Relaxed surfaces of SiCd2Te4 (I-4)

Miller indices refer to the conventional cell with roughly a = 6.3 Å, c = 12.3 Å. A slab's termination, or an adsorbate's site, needn't be the most stable one. Unless it was free, the lattice is the bulk crystal's, which may come from another functional.

A (001) slab (12 Cd, 6 Si and 24 Te atoms), relaxed in r2SCAN with the first 24 atoms held:
42
Lattice="6.1581 0 0 0 12.3162 0 0 0 32.7608" pbc="T T F"
Te 4.301 1.521 11.837
Te 1.857 4.637 11.837
Te 4.301 7.679 11.837
Te 1.857 10.795 11.837
Cd 0 3.079 13.317
Cd 0 9.237 13.317
Te 1.558 1.222 14.797
Te 4.6 4.936 14.797
Te 1.558 7.38 14.797
Te 4.6 11.094 14.797
Si 0 0 16.38
Cd 3.079 3.079 16.38
Si 0 6.158 16.38
Cd 3.079 9.237 16.38
Te 4.936 1.558 17.964
Te 1.222 4.6 17.964
Te 4.936 7.716 17.964
Te 1.222 10.758 17.964
Cd 3.079 0 19.444
Cd 3.079 6.158 19.444
Te 1.521 1.857 20.924
Te 4.637 4.301 20.924
Te 1.521 8.015 20.924
Te 4.637 10.459 20.924
Cd 3.079 0.001 8.448
Te 4.513 4.414 8.6
Te 1.644 7.902 8.601
Te 1.381 2.021 8.678
Te 4.776 10.295 8.677
Si 3.15 3.187 10.239
Cd 6.157 6.157 10.157
Si 3.008 9.129 10.239
Cd 0 -0.001 10.32
Cd 6.02 0.222 22.503
Cd 0.126 5.945 22.504
Si 3.079 9.238 22.474
Si 3.077 3.083 22.589
Te 4.149 7.509 24.061
Te 2.012 10.976 24.054
Te 4.369 1.67 24.192
Te 1.79 4.505 24.188
Cd 0.003 9.241 24.233

A (100) slab (8 Cd, 4 Si and 16 Te atoms), relaxed in r2SCAN with the first 10 atoms held:
28
Lattice="6.1581 0 0 0 12.2539 0 0 0 26.7333" pbc="T T F"
Cd 3.079 0 11.827
Si 3.079 6.127 11.827
Cd 0 9.19 11.827
Te 1.521 4.544 13.049
Te 4.936 1.583 13.348
Te 4.301 7.71 13.385
Te 1.558 10.671 13.684
Si 0 0 14.906
Cd 3.079 3.063 14.906
Cd 0 6.127 14.906
Te 1.149 10.63 7.337
Te 5.07 1.834 7.432
Cd 2.781 0.499 7.754
Si 6.082 12.225 8.801
Te 4.506 10.616 10.036
Te 1.369 1.529 10.198
Te 1.812 7.648 10.213
Te 3.995 4.328 10.264
Cd 0.282 5.363 10.331
Cd 2.797 11.49 16.402
Te 1.267 1.521 16.52
Te 1.71 7.655 16.535
Te 5.242 10.455 16.469
Te 4.731 4.489 16.697
Si 3.155 6.099 17.932
Cd 0.298 6.626 18.979
Te 4.168 7.961 19.302
Te 1.93 4.503 19.396

A (001) slab (12 Cd, 6 Si and 24 Te atoms), relaxed in r2SCAN with the first 20 atoms held:
42
Lattice="8.7089 0 0 0 8.7089 0 0 0 31.2806" pbc="T T F"
Te 2.388 0.237 11.837
Te 1.966 4.117 11.837
Te 6.743 4.592 11.837
Te 6.32 8.471 11.837
Cd 6.532 2.177 13.317
Cd 2.177 6.532 13.317
Te 0.237 1.966 14.797
Te 4.117 2.388 14.797
Te 4.592 6.32 14.797
Te 8.471 6.743 14.797
Si 0 0 16.38
Cd 4.354 0 16.38
Cd 0 4.354 16.38
Si 4.354 4.354 16.38
Te 6.743 0.237 17.964
Te 6.32 4.117 17.964
Te 2.388 4.592 17.964
Te 1.966 8.471 17.964
Cd 2.177 2.177 19.444
Cd 6.532 6.532 19.444
Te 3.409 5.33 7.589
Cd 2.387 2.802 7.884
Te 4.723 1.54 8.642
Te 8.402 6.34 8.603
Te 8.496 2.382 8.65
Cd 5.582 6.409 8.96
Cd 4.328 3.962 10.152
Si 8.687 4.378 10.237
Si 4.355 8.327 10.254
Cd 0.005 8.673 10.303
Te 0.314 6.412 20.747
Te 4.04 6.651 20.747
Te 4.621 1.868 21.012
Te 8.442 2.483 21.013
Cd 0.358 0.045 22.443
Cd 3.998 4.307 22.44
Si 0.08 4.579 22.462
Si 4.275 8.483 22.463
Te 6.606 5.143 23.88
Te 6.458 7.917 23.881
Te 1.812 4.395 24.189
Te 2.544 8.665 24.191

A (102) slab (10 Cd, 5 Si and 20 Te atoms), relaxed in r2SCAN with the first 20 atoms held:
35
Lattice="6.1581 0 0 0 17.3737 0 0 0 27.4597" pbc="T T F"
Cd 0 4.299 11.533
Si 0 8.643 11.533
Cd 0 17.33 11.533
Te 4.301 2.151 11.583
Te 4.936 10.864 11.557
Te 4.637 14.897 11.721
Te 1.521 13.164 13.445
Cd 3.079 6.46 13.705
Cd 3.079 10.803 13.705
Si 3.079 15.147 13.705
Te 1.857 17.368 13.729
Te 1.222 8.655 13.755
Te 1.558 4.027 13.892
Te 4.6 2.294 15.616
Si 0 4.277 15.877
Te 4.936 6.499 15.9
Cd 0 12.964 15.877
Te 4.301 15.159 15.926
Cd 0 17.308 15.877
Te 4.637 10.531 16.064
Te 3.981 2.222 7.016
Cd 0.188 2.17 8.245
Te 1.68 0.019 9.241
Te 0.902 8.469 9.184
Te 1.722 4.331 9.292
Si 3.076 2.156 9.356
Cd 3.201 9.295 10.197
Te 4.508 6.705 11.281
Cd 2.743 6.185 17.579
Te 1.457 8.75 17.634
Si 3.033 10.664 17.999
Te 1.144 4.056 18.076
Te 1.707 12.856 18.198
Cd 0.142 10.806 19.234
Te 3.916 10.36 20.33

A (112) slab (8 Cd, 4 Si and 16 Te atoms), relaxed in r2SCAN with the first 10 atoms held:
28
Lattice="7.5167 0 0 0 8.7089 0 0 0 28.6585" pbc="T T F"
Si 2.472 0 11.85
Cd 6.23 2.177 11.85
Cd 2.472 4.354 11.85
Te 6.313 6.32 14.289
Te 2.623 0.237 14.37
Te 6.038 2.388 14.676
Te 2.378 4.117 14.714
Cd 7.466 0 15.399
Si 7.466 4.354 15.399
Cd 3.707 6.532 15.399
Te 3.787 2.493 7.173
Te 4.058 6.386 7.181
Te 7.464 3.934 7.454
Si 5.145 4.289 8.28
Cd 4.412 0.189 8.505
Cd 1.644 5.817 8.483
Te 1.334 1.949 10.678
Te 5.144 4.567 10.813
Te 1.043 6.741 11.077
Te 4.909 8.447 11.221
Te 3.775 1.874 17.697
Te 0.098 4.541 17.939
Te 7.248 8.33 18.244
Cd 4.824 4.375 18.309
Te 3.439 6.764 18.268
Cd 1.089 1.966 18.381
Si 4.881 0.056 19.192
Te 4.874 0.341 21.511
